Relaxed point defects in ZnAsBa2GaO3 (P21/c)

Each is one defect in a periodic cell, named by the atoms that it adds and removes. Nearby atoms may have rearranged, and its site needn't be the most stable one. Unless it was free, the lattice is the bulk crystal's, which may come from another functional.

Ga in place of one O atom (As16Ba32Ga17O47Zn16, charge -3), loosely relaxed in r2SCAN:
128
Lattice="0 11.8206 0 0.2863 5.9103 -11.618 -17.0798 0 -0.1116" pbc="T T T"
O -11.698 10.462 -11.687
O -4.815 10.276 -11.583
O -11.675 13.299 -11.596
Zn 0.236 13.303 -11.595
O -4.787 16.175 -11.57
O -11.785 16.284 -11.643
Zn 0.177 16.276 -11.581
As -15.386 5.926 -10.304
Ba -13.483 8.881 -10.341
Ba -9.742 8.871 -10.334
O -7.08 8.85 -10.283
As -15.336 11.812 -10.281
Ga -11.363 11.849 -10.302
Ba -13.534 14.664 -10.259
O -7.048 14.773 -10.254
O -9.499 5.773 -10.23
Ba -6.807 5.9 -10.23
Ba -3.076 5.932 -10.174
Ga -5.197 8.866 -10.222
As -1.264 8.873 -10.17
O -9.481 11.773 -10.213
Ba -6.826 11.813 -10.213
Ba -3.085 11.824 -10.182
Ba -9.68 14.668 -10.235
Ga -5.166 14.785 -10.209
As -1.31 14.762 -10.159
Ga -11.362 5.638 -10.131
O -11.823 7.105 -9
O -4.869 7.482 -8.87
O -4.849 13.397 -8.871
O -11.755 10.187 -8.76
Zn -16.84 10.331 -8.809
O -11.765 13.129 -8.79
O -11.745 16.055 -8.808
O -4.86 4.52 -8.674
Zn 0.207 7.412 -8.699
O -4.882 10.415 -8.682
Zn 0.185 13.246 -8.738
Zn 0.152 16.259 -8.728
Ga -11.401 8.672 -7.554
Ba -13.788 5.714 -7.541
O -9.508 8.802 -7.492
Ba -9.713 5.759 -7.382
O -9.513 14.676 -7.385
As -15.464 14.752 -7.393
Ga -5.254 5.85 -7.287
O -7.134 5.853 -7.342
As -1.329 5.913 -7.267
Ba -6.892 8.821 -7.345
Ba -3.154 8.833 -7.283
As -15.372 8.873 -7.344
Ba -13.537 11.723 -7.313
Ba -9.829 11.698 -7.324
Ga -5.257 11.749 -7.279
O -7.138 11.779 -7.321
As -1.358 11.806 -7.285
Ga -11.391 14.646 -7.346
Ba -6.853 14.709 -7.334
Ba -3.137 14.754 -7.286
O -11.785 4.269 -6.038
O -4.939 7.249 -5.981
O -4.914 13.158 -5.965
O -11.81 13.321 -5.956
Zn -16.913 7.419 -5.92
O -4.913 4.323 -5.776
Zn 0.104 4.44 -5.779
O -4.93 10.214 -5.761
Zn 0.111 10.345 -5.828
Zn 0.026 13.362 -5.841
Ga -12.455 7.433 -5.614
O -11.926 10.549 -5.578
Ga -11.41 5.535 -4.563
Ba -9.752 2.84 -4.465
O -7.154 2.915 -4.453
Ba -13.686 2.956 -4.528
As -15.468 5.944 -4.474
As -15.617 11.969 -4.452
Ga -5.283 2.977 -4.386
As -1.485 2.995 -4.367
O -9.534 5.578 -4.375
Ba -6.947 5.905 -4.409
Ba -3.223 5.948 -4.377
O -7.257 8.895 -4.423
Ga -5.37 8.913 -4.369
As -1.395 8.876 -4.359
Ba -6.942 11.847 -4.407
Ba -3.205 11.826 -4.38
Ga -11.501 11.914 -4.355
Ba -9.924 9.034 -4.347
O -9.597 11.851 -4.344
Ba -13.972 9.319 -4.123
O -11.911 1.576 -3.118
O -5.012 7.519 -3.06
O -4.967 1.58 -3.033
O -11.944 4.443 -2.994
Zn -0.03 1.562 -2.871
Zn 0.035 4.504 -2.937
O -5.029 4.558 -2.857
Zn 0.044 7.381 -2.89
Zn -0.037 10.422 -2.869
O -5.028 10.451 -2.867
O -12.072 7.839 -2.797
O -11.877 10.624 -2.799
As -15.586 3.028 -1.582
Ga -11.571 3.001 -1.646
O -9.693 3.04 -1.587
Ba -13.677 6.05 -1.613
Ba -9.974 5.981 -1.557
Ba -7.033 2.974 -1.527
Ba -3.29 2.982 -1.466
Ga -5.418 5.909 -1.462
As -1.506 5.928 -1.453
O -7.304 5.959 -1.506
As -15.658 8.927 -1.467
Ba -7.04 8.891 -1.495
Ba -3.296 8.87 -1.479
Ga -11.591 9.108 -1.514
Ga -5.381 11.833 -1.482
O -7.265 11.861 -1.511
Ba -13.75 11.984 -1.501
O -9.712 9.01 -1.446
Ba -9.924 11.926 -1.447
As -1.538 11.86 -1.433
O -12.006 1.717 -0.318
O -5.069 1.422 -0.126
O -5.074 7.32 -0.143
Zn -0.03 1.541 -0.018
Zn -0.022 4.451 -0.001

Ga in place of one O atom (As16Ba32Ga17O47Zn16, charge +2, atomic moments summing to 0.6 μB), relaxed in r2SCAN:
128
Lattice="0 11.8206 0 0.2863 5.9103 -11.618 -17.0798 0 -0.1116" pbc="T T T"
O -11.75 7.649 -11.688
O -4.771 10.119 -11.63
O -4.739 16.035 -11.628
O -11.756 16.614 -11.309
Ga -11.277 6.282 -10.391
O -9.392 11.999 -10.425
Ga -11.178 12.422 -10.416
Ba -9.651 9.076 -10.305
O -7.098 14.98 -10.255
Ba -9.678 15.149 -10.256
As -15.522 5.687 -10.238
Ba -2.997 5.985 -10.248
Ba -6.781 6.125 -10.209
O -9.429 6.177 -10.194
As -1.21 8.844 -10.19
O -7.105 9.025 -10.247
Ga -12.832 10.844 -10.239
As -15.224 11.698 -10.191
Ba -3 11.877 -10.243
Ba -6.777 12.046 -10.224
As -1.221 14.662 -10.196
Ba -13.509 14.902 -10.168
Ba -14.025 8.271 -10.141
Ga -5.247 9.176 -10.08
Ga -5.242 15.096 -10.08
O -4.776 13.608 -9.157
O -4.77 7.696 -9.147
O -11.865 7.177 -8.844
Zn -16.823 10.237 -8.772
Zn -16.827 13.26 -8.768
O -11.52 13.304 -8.778
O -4.831 4.634 -8.718
Zn 0.103 7.267 -8.658
O -4.86 10.537 -8.721
O -12.188 10.035 -8.567
Zn 0.124 16.119 -8.631
O -11.829 4.235 -8.362
Ga -11.501 8.59 -7.588
O -9.664 8.888 -7.484
O -7.166 5.779 -7.366
Ba -9.808 11.69 -7.358
O -7.208 11.651 -7.359
Ga -11.311 14.604 -7.396
Ba -9.786 5.789 -7.346
As -1.375 5.815 -7.26
As -15.426 8.748 -7.282
Ba -6.911 8.675 -7.309
Ba -3.082 8.747 -7.338
As -1.259 11.752 -7.313
Ba -6.877 14.607 -7.282
Ba -3.092 14.636 -7.341
As -15.393 14.717 -7.288
Ga -5.308 5.61 -7.184
Ba -13.654 5.754 -7.235
Ga -5.349 11.496 -7.183
Ba -13.711 11.819 -7.163
O -9.468 14.788 -7.175
O -4.853 7.085 -6.23
O -4.864 12.97 -6.247
O -11.873 7.652 -5.993
Zn -16.924 10.302 -5.882
O -11.849 13.58 -5.899
O -4.911 4.236 -5.82
Zn 0.127 4.388 -5.78
Zn 0.092 7.337 -5.784
O -4.914 10.134 -5.836
Zn 0.126 13.265 -5.767
O -11.906 10.728 -5.579
O -11.929 4.78 -5.412
Ga -11.435 6.323 -4.611
Ga -11.438 12.185 -4.577
O -9.578 6.214 -4.455
Ba -9.86 9.138 -4.529
O -7.253 9.059 -4.49
Ba -3.151 11.901 -4.459
As -1.401 2.946 -4.383
Ba -9.833 3.197 -4.427
O -7.236 3.155 -4.418
As -15.497 5.887 -4.433
Ba -3.145 6.004 -4.423
Ba -6.931 6.125 -4.413
As -1.396 8.862 -4.379
Ba -13.708 8.986 -4.43
As -15.486 11.811 -4.391
O -9.585 12.048 -4.416
Ba -6.944 12.038 -4.396
Ba -13.688 3.073 -4.333
Ga -5.377 3.278 -4.269
Ga -5.397 9.182 -4.29
O -4.914 1.786 -3.345
O -4.94 7.703 -3.341
O -11.95 7.241 -3.063
Zn -16.99 4.369 -3.007
Zn -16.997 10.294 -3.005
O -11.937 13.135 -3.021
O -4.943 4.625 -2.91
Zn 0.064 7.359 -2.92
O -4.982 10.535 -2.924
Zn 0.028 13.258 -2.897
O -11.966 10.1 -2.673
O -12.008 4.2 -2.347
Ga -11.479 8.616 -1.751
Ga -11.511 2.612 -1.641
O -7.304 5.718 -1.578
Ba -9.864 5.809 -1.649
Ba -13.872 5.869 -1.597
O -9.627 8.734 -1.588
Ba -9.898 11.642 -1.59
O -9.653 2.742 -1.478
Ba -7.013 2.737 -1.499
As -15.543 2.837 -1.521
Ba -3.214 2.823 -1.532
Ba -7.012 8.673 -1.505
Ba -3.229 8.721 -1.535
As -15.515 8.796 -1.533
O -7.303 11.628 -1.541
Ba -13.766 11.678 -1.511
As -1.508 11.725 -1.516
Ga -5.453 5.574 -1.378
As -1.388 5.836 -1.445
Ga -5.444 11.488 -1.373
O -4.984 1.147 -0.429
O -4.987 7.045 -0.432
O -11.96 7.704 -0.198
Zn -17.027 4.329 -0.118
Zn -17.043 7.359 -0.142
Zn -0.083 10.21 -0.067
Zn -0.101 1.365 -0.04

Ga in place of one O atom (As16Ba32Ga17O47Zn16, charge -4, atomic moments summing to 0.6 μB), loosely relaxed in r2SCAN:
128
Lattice="0 11.8206 0 0.2863 5.9103 -11.618 -17.0798 0 -0.1116" pbc="T T T"
O -11.71 10.441 -11.666
O -4.816 10.314 -11.628
Zn 0.261 10.353 -11.615
Zn 0.237 13.301 -11.585
O -4.791 16.219 -11.624
O -11.814 16.284 -11.626
Zn 0.173 16.267 -11.592
O -11.656 13.295 -11.54
Ga -11.35 5.83 -10.324
O -9.484 5.805 -10.281
As -15.396 5.929 -10.331
Ba -13.502 8.869 -10.322
Ba -9.699 8.911 -10.34
O -7.063 8.854 -10.302
As -15.345 11.805 -10.266
Ga -11.359 11.837 -10.269
O -7.044 14.768 -10.253
Ba -6.795 5.902 -10.244
Ba -3.076 5.92 -10.178
Ga -5.179 8.873 -10.213
As -1.266 8.867 -10.171
O -9.478 11.749 -10.193
Ba -6.82 11.823 -10.222
Ba -3.088 11.817 -10.189
Ba -13.517 14.662 -10.23
Ba -9.695 14.699 -10.187
Ga -5.16 14.783 -10.201
As -1.315 14.76 -10.159
O -11.81 7.109 -9.031
Zn -16.857 7.415 -8.806
O -4.868 7.443 -8.839
O -11.782 10.183 -8.768
Zn -16.837 10.319 -8.795
O -11.76 13.092 -8.759
O -4.852 13.35 -8.839
O -11.734 16.009 -8.781
O -4.868 4.471 -8.726
O -4.885 10.381 -8.719
Zn 0.169 13.233 -8.733
Zn 0.158 16.251 -8.734
Ba -13.748 5.629 -7.604
Ga -11.397 8.659 -7.609
O -9.505 8.814 -7.563
Ba -9.76 5.756 -7.435
O -7.14 5.856 -7.358
As -15.487 14.718 -7.382
O -9.499 14.655 -7.366
Ga -5.255 5.862 -7.285
As -1.316 5.911 -7.271
Ba -6.9 8.825 -7.346
Ba -3.162 8.839 -7.283
As -15.355 8.862 -7.331
Ba -13.539 11.726 -7.284
Ba -9.832 11.705 -7.297
O -7.14 11.782 -7.332
Ga -5.255 11.762 -7.285
As -1.369 11.79 -7.28
Ga -11.391 14.659 -7.343
Ba -6.858 14.713 -7.334
Ba -3.148 14.758 -7.287
O -11.76 4.253 -6.008
O -4.962 7.305 -5.93
Zn -16.901 7.411 -5.922
O -4.921 13.195 -5.94
O -11.814 13.347 -5.933
O -4.924 4.361 -5.813
Zn 0.111 4.442 -5.771
Ga -12.457 7.467 -5.769
O -4.942 10.259 -5.809
Zn 0.122 10.332 -5.829
Zn 0.025 13.34 -5.822
O -11.949 10.618 -5.532
Ga -11.458 5.601 -4.573
Ba -9.773 2.897 -4.453
O -7.163 2.923 -4.453
Ba -13.681 2.975 -4.517
As -15.445 5.946 -4.474
Ga -5.288 2.974 -4.387
As -1.476 2.993 -4.363
O -9.571 5.656 -4.354
Ba -6.973 5.916 -4.419
Ba -3.234 5.934 -4.379
O -7.256 8.881 -4.443
Ga -5.366 8.885 -4.389
As -1.392 8.866 -4.368
Ba -6.944 11.836 -4.417
Ba -3.218 11.815 -4.387
As -15.604 11.944 -4.443
Ga -11.506 11.976 -4.352
Ba -10.011 9.029 -4.298
O -9.603 11.911 -4.334
Ba -13.891 9.288 -4.082
O -11.937 1.579 -3.08
O -4.964 1.555 -3.02
O -11.95 4.447 -2.981
O -5.016 7.478 -3.026
Zn -0.025 1.547 -2.877
O -5.041 4.511 -2.905
Zn 0.07 4.508 -2.943
Zn 0.053 7.377 -2.896
O -5.032 10.408 -2.915
Zn -0.025 10.406 -2.873
O -11.852 10.608 -2.77
O -12.07 7.825 -2.661
As -15.58 3.014 -1.574
Ga -11.582 2.978 -1.617
O -9.709 3.02 -1.572
Ba -13.679 6.038 -1.575
Ba -7.019 2.981 -1.538
Ba -3.291 2.986 -1.47
Ga -5.416 5.927 -1.478
As -1.496 5.923 -1.46
Ba -10 6.003 -1.549
O -7.307 5.963 -1.52
As -15.66 8.911 -1.458
Ba -7.038 8.896 -1.504
Ba -3.301 8.876 -1.484
Ga -5.363 11.834 -1.487
Ba -9.876 11.914 -1.505
O -7.246 11.868 -1.536
As -1.543 11.85 -1.454
Ba -13.769 11.963 -1.521
O -9.7 9.021 -1.397
Ga -11.586 9.106 -1.432
O -11.957 1.604 -0.245
O -5.056 1.441 -0.114
O -5.073 7.351 -0.117
Zn -0.042 1.529 -0.03

Ga in place of one As atom (As15Ba32Ga17O48Zn16, charge -2), loosely relaxed in r2SCAN:
128
Lattice="0 11.8206 0 0.2863 5.9103 -11.618 -17.0798 0 -0.1116" pbc="T T T"
Zn -16.657 7.303 -11.655
Zn -16.627 16.347 -11.655
O -4.813 10.143 -11.615
O -4.771 16.051 -11.616
O -11.661 16.398 -11.482
O -11.764 10.643 -11.319
Ga -11.446 6.097 -10.395
Ga -11.314 12.115 -10.357
Ga -15.092 5.947 -10.262
Ba -9.797 8.983 -10.258
As -15.371 11.838 -10.254
O -9.531 6.019 -10.217
Ba -2.945 6.008 -10.236
Ba -6.844 6.106 -10.179
As -1.278 8.909 -10.202
Ba -13.597 8.953 -10.219
O -7.133 9.024 -10.238
Ba -2.98 11.923 -10.244
O -9.451 12.006 -10.192
Ba -6.826 12.009 -10.189
Ba -13.621 14.841 -10.202
As -1.256 14.806 -10.206
Ba -9.717 14.956 -10.209
O -7.101 14.97 -10.239
Ga -5.266 9.172 -10.067
Ga -5.24 15.093 -10.067
O -4.805 7.693 -9.121
O -4.797 13.61 -9.12
Zn -16.684 4.539 -8.911
Zn -16.715 7.304 -8.93
O -11.734 7.181 -8.834
O -11.798 13.065 -8.811
O -4.849 4.64 -8.712
Zn 0.196 10.314 -8.719
O -4.867 10.544 -8.709
Zn 0.173 13.32 -8.733
O -11.835 15.934 -8.451
O -11.856 10.02 -8.411
Ga -11.383 8.54 -7.473
Ga -11.391 14.453 -7.482
Ba -9.843 5.713 -7.361
O -7.201 5.717 -7.35
Ba -13.659 5.812 -7.309
As -1.336 5.875 -7.292
O -9.52 8.688 -7.283
Ba -6.899 8.663 -7.282
Ba -3.043 8.753 -7.346
As -15.42 8.869 -7.326
Ba -9.829 11.591 -7.339
O -7.191 11.635 -7.324
Ba -13.681 11.706 -7.293
As -1.33 11.786 -7.287
O -9.53 14.593 -7.291
Ba -6.889 14.567 -7.284
As -15.42 14.701 -7.327
Ba -3.035 14.683 -7.339
Ga -5.335 5.595 -7.169
Ga -5.328 11.5 -7.158
O -4.889 7.074 -6.217
O -4.872 12.985 -6.22
Zn 0.13 4.419 -5.863
Zn 0.104 7.395 -5.869
O -11.872 7.6 -5.927
Zn -16.917 10.349 -5.904
O -11.879 13.519 -5.929
O -4.927 4.227 -5.809
O -4.927 10.136 -5.801
Zn 0.121 13.29 -5.8
O -11.904 4.749 -5.512
O -11.926 10.674 -5.514
Ga -11.473 6.237 -4.555
Ga -11.457 12.153 -4.575
As -15.494 5.935 -4.499
As -1.401 2.988 -4.383
Ba -13.741 3.069 -4.41
Ba -9.907 3.175 -4.439
O -7.267 3.157 -4.435
Ba -3.136 6.02 -4.43
O -9.599 6.102 -4.396
Ba -6.975 6.124 -4.381
As -1.401 8.899 -4.395
Ba -13.736 8.951 -4.398
Ba -9.945 9.058 -4.384
O -7.275 9.065 -4.412
As -15.508 11.853 -4.405
Ba -3.129 11.93 -4.427
O -9.595 12.027 -4.404
Ba -6.974 12.03 -4.371
Ga -5.405 3.282 -4.256
Ga -5.41 9.194 -4.247
O -4.946 1.801 -3.314
O -4.944 7.713 -3.312
Zn -16.979 4.452 -3.043
O -11.94 7.205 -3.027
O -11.942 13.123 -3.049
Zn 0.031 1.48 -2.866
O -5.007 4.648 -2.901
Zn 0.061 7.37 -2.947
Zn 0.052 10.337 -2.858
O -5.003 10.561 -2.896
O -11.991 10.053 -2.663
O -11.998 4.13 -2.601
Ga -11.544 2.64 -1.669
As -15.557 2.972 -1.568
As -15.557 8.792 -1.572
O -9.679 2.764 -1.486
Ba -7.044 2.768 -1.481
Ba -3.188 2.849 -1.509
O -7.349 5.746 -1.53
Ba -13.795 5.83 -1.507
Ba -10.015 5.774 -1.544
As -1.468 5.886 -1.501
Ga -11.569 8.731 -1.496
Ba -7.044 8.68 -1.467
Ba -3.181 8.774 -1.514
O -7.329 11.65 -1.503
Ba -13.828 11.729 -1.545
Ba -9.964 11.666 -1.519
As -1.491 11.793 -1.499
Ga -5.487 5.605 -1.357
O -9.688 8.736 -1.428
Ga -5.464 11.515 -1.342
O -5.015 1.176 -0.398
O -5.019 7.08 -0.41
O -12.011 1.622 -0.153
O -12.019 7.559 -0.106
Zn -0.018 4.404 -0.009
Zn -0.036 7.419 -0.012

Ga in place of one As atom (As15Ba32Ga17O48Zn16, charge -1, atomic moments summing to 0.5 μB), loosely relaxed in r2SCAN:
128
Lattice="0 11.8206 0 0.2863 5.9103 -11.618 -17.0798 0 -0.1116" pbc="T T T"
O -4.792 10.142 -11.63
Zn 0.264 10.331 -11.612
O -4.772 16.052 -11.624
Zn -16.661 16.305 -11.622
Zn 0.27 7.363 -11.522
O -11.694 16.508 -11.378
O -11.773 10.653 -11.305
Ga -11.381 6.198 -10.376
Ga -11.311 12.135 -10.364
Ga -15.161 5.961 -10.257
Ba -9.761 9.032 -10.254
Ba -9.738 14.972 -10.254
Ba -2.98 6.016 -10.245
O -9.493 6.091 -10.215
Ba -6.838 6.112 -10.193
As -1.315 8.935 -10.191
Ba -13.586 8.961 -10.182
O -7.116 9.049 -10.244
As -15.372 11.845 -10.246
Ba -3.008 11.928 -10.247
O -9.451 12.01 -10.203
Ba -6.829 12.019 -10.191
As -1.286 14.791 -10.216
Ba -13.579 14.875 -10.223
O -7.11 14.974 -10.249
Ga -5.252 9.18 -10.078
Ga -5.25 15.095 -10.076
O -4.798 7.697 -9.135
O -4.812 13.612 -9.125
Zn -16.78 7.344 -8.945
Zn -16.816 16.299 -8.923
O -11.751 7.192 -8.803
O -11.799 13.077 -8.814
O -4.839 4.639 -8.721
Zn 0.195 10.324 -8.706
O -4.855 10.544 -8.715
Zn 0.174 13.312 -8.734
O -11.85 10.032 -8.39
O -11.851 15.929 -8.41
Ga -11.374 8.551 -7.454
Ga -11.387 14.448 -7.471
Ba -9.825 5.708 -7.357
As -15.419 14.749 -7.374
O -7.187 5.708 -7.342
Ba -13.646 5.821 -7.304
As -1.31 5.872 -7.312
O -9.516 8.692 -7.277
Ba -6.895 8.659 -7.292
Ba -3.061 8.752 -7.34
As -15.431 8.852 -7.32
Ba -9.819 11.613 -7.345
O -7.188 11.629 -7.33
Ba -13.666 11.715 -7.298
As -1.326 11.795 -7.288
O -9.528 14.579 -7.294
Ba -6.896 14.567 -7.293
Ba -3.058 14.675 -7.344
Ga -5.326 5.584 -7.173
Ga -5.328 11.497 -7.166
O -4.878 7.069 -6.231
O -4.864 12.979 -6.226
Zn -16.917 4.417 -5.956
O -11.873 7.602 -5.908
Zn -16.911 10.354 -5.902
O -11.889 13.513 -5.918
O -4.912 4.223 -5.817
Zn 0.114 7.379 -5.844
O -4.915 10.132 -5.813
Zn 0.121 13.3 -5.818
O -11.923 4.75 -5.495
O -11.935 10.668 -5.499
Ga -11.465 6.234 -4.554
Ga -11.467 12.149 -4.565
As -15.486 5.915 -4.451
As -1.387 2.986 -4.391
Ba -13.739 3.065 -4.392
Ba -9.895 3.16 -4.445
O -7.261 3.151 -4.436
Ba -3.139 6.019 -4.442
O -9.602 6.1 -4.393
Ba -6.976 6.121 -4.387
As -1.385 8.898 -4.389
Ba -13.732 8.971 -4.397
Ba -9.9 9.071 -4.429
O -7.263 9.068 -4.423
As -15.485 11.878 -4.426
Ba -3.139 11.922 -4.433
O -9.604 12.02 -4.41
Ba -6.974 12.031 -4.382
Ga -5.402 3.279 -4.267
Ga -5.403 9.19 -4.26
O -4.938 1.798 -3.327
O -4.935 7.704 -3.328
Zn -16.993 4.434 -3.012
O -11.95 7.185 -3.009
Zn -16.993 10.345 -2.98
O -11.948 13.102 -3.019
Zn 0.041 1.476 -2.876
O -4.992 4.645 -2.914
Zn 0.057 7.37 -2.931
O -4.991 10.554 -2.91
O -12.013 4.118 -2.591
O -11.994 10.025 -2.623
Ga -11.538 2.634 -1.66
Ga -11.538 8.578 -1.63
As -15.558 8.806 -1.565
O -9.675 2.772 -1.498
Ba -7.043 2.752 -1.478
As -15.577 2.914 -1.497
Ba -3.205 2.852 -1.529
Ba -9.974 5.72 -1.534
O -7.337 5.733 -1.536
Ba -13.807 5.799 -1.476
As -1.47 5.883 -1.499
O -9.673 8.677 -1.495
Ba -7.044 8.665 -1.478
Ba -3.202 8.771 -1.529
Ba -9.967 11.625 -1.529
O -7.327 11.642 -1.526
Ba -13.79 11.698 -1.498
As -1.455 11.79 -1.47
Ga -5.478 5.599 -1.367
Ga -5.467 11.507 -1.36
O -5.005 1.168 -0.419
O -5.016 7.078 -0.423
O -12.016 1.673 -0.118
O -12.014 7.575 -0.114
Zn -0.036 7.415 -0.012

Ga in place of one Ba atom (As16Ba31Ga17O48Zn16, charge -1), relaxed in r2SCAN:
128
Lattice="0 11.8206 0 0.2863 5.9103 -11.618 -17.0798 0 -0.1116" pbc="T T T"
Zn -16.789 10.334 -11.719
Zn -16.769 16.25 -11.715
Zn 0.26 7.381 -11.61
O -4.779 10.117 -11.639
O -4.77 16.032 -11.624
O -11.795 16.576 -11.299
O -11.813 10.659 -11.202
O -9.419 12.171 -10.544
Ga -11.323 6.25 -10.387
Ga -11.262 12.189 -10.401
Ba -3.017 6.013 -10.252
Ba -3.012 11.929 -10.266
Ba -9.734 14.988 -10.269
As -15.336 5.933 -10.233
O -9.475 6.149 -10.186
Ba -6.849 6.13 -10.169
As -1.259 8.885 -10.2
Ba -13.595 8.97 -10.184
Ba -9.736 9.128 -10.207
O -7.116 9.104 -10.213
As -15.36 11.847 -10.233
As -1.247 14.802 -10.204
Ba -13.566 14.876 -10.171
O -7.119 14.984 -10.236
Ga -5.249 9.199 -10.068
Ba -6.898 12.011 -10.083
Ga -5.264 15.103 -10.064
O -4.802 7.693 -9.162
O -4.777 13.618 -9.147
O -11.915 7.129 -8.835
O -11.822 13.018 -8.825
Zn -16.855 16.247 -8.819
O -4.833 4.648 -8.724
Zn 0.191 7.381 -8.715
Zn 0.205 10.329 -8.701
O -4.734 10.524 -8.724
Zn 0.168 13.283 -8.71
O -11.874 15.814 -8.365
O -11.849 9.966 -8.254
Ga -11.415 8.368 -7.464
Ga -11.269 14.311 -7.483
Ba -9.807 5.627 -7.354
O -7.201 5.688 -7.354
O -7.024 11.63 -7.354
Ba -13.642 5.707 -7.272
As -1.315 5.876 -7.294
O -9.571 8.417 -7.313
Ba -3.091 8.719 -7.343
As -15.406 8.833 -7.334
Ba -6.977 8.783 -7.287
Ga -10.457 11.088 -7.292
Ba -13.726 11.778 -7.28
As -1.339 11.773 -7.29
Ba -6.936 14.479 -7.28
As -15.438 14.728 -7.324
Ba -3.067 14.688 -7.345
O -9.488 14.757 -7.256
Ga -5.357 5.578 -7.176
Ga -5.206 11.502 -7.173
O -4.891 7.064 -6.242
O -4.741 12.983 -6.226
Zn -16.924 4.433 -5.901
O -11.969 7.589 -5.876
Zn -16.934 10.332 -5.912
O -11.887 13.553 -5.874
O -4.915 4.221 -5.816
Zn 0.123 7.383 -5.806
O -4.848 10.125 -5.798
Zn 0.096 13.287 -5.8
O -11.837 10.728 -5.586
O -11.948 4.761 -5.443
Ga -11.367 12.203 -4.595
Ba -9.882 3.194 -4.451
Ga -11.465 6.253 -4.549
Ba -9.872 9.108 -4.474
O -7.256 9.08 -4.458
Ba -7.03 12.002 -4.493
As -1.39 2.982 -4.376
Ba -13.707 3.064 -4.368
O -7.266 3.153 -4.436
As -15.479 5.937 -4.415
Ba -3.166 6.013 -4.442
O -9.605 6.144 -4.404
Ba -6.982 6.124 -4.408
As -1.394 8.885 -4.382
Ba -13.733 8.969 -4.395
As -15.491 11.847 -4.423
Ba -3.147 11.915 -4.407
Ga -5.409 3.274 -4.271
Ga -5.397 9.191 -4.269
O -9.586 12.049 -4.139
O -4.962 1.786 -3.333
O -4.943 7.702 -3.338
Zn -16.987 4.428 -3
O -11.972 7.181 -3.002
Zn -16.992 10.327 -2.999
O -11.98 13.103 -3.017
Zn 0.043 1.472 -2.889
O -4.98 4.633 -2.914
Zn 0.046 7.38 -2.901
O -5.002 10.542 -2.906
O -12.037 10.024 -2.626
O -12.026 4.121 -2.542
Ga -11.53 2.62 -1.655
Ga -11.549 8.551 -1.677
Ba -9.943 5.705 -1.565
O -7.339 5.706 -1.587
Ba -7.063 2.724 -1.496
Ba -3.233 2.843 -1.535
As -15.553 2.92 -1.514
As -1.462 5.871 -1.486
Ba -7.064 8.635 -1.465
O -9.693 8.713 -1.522
As -15.55 8.83 -1.52
Ba -3.234 8.75 -1.535
Ba -9.957 11.609 -1.532
O -7.349 11.605 -1.491
Ba -13.785 11.717 -1.49
As -1.458 11.778 -1.477
O -9.681 2.779 -1.445
Ga -5.499 5.573 -1.361
Ba -13.78 5.803 -1.449
Ga -5.498 11.485 -1.363
O -5.008 1.148 -0.441
O -5.018 7.057 -0.437
O -12.044 1.705 -0.091
O -12.078 7.626 -0.127
Zn -0.027 7.386 -0.006
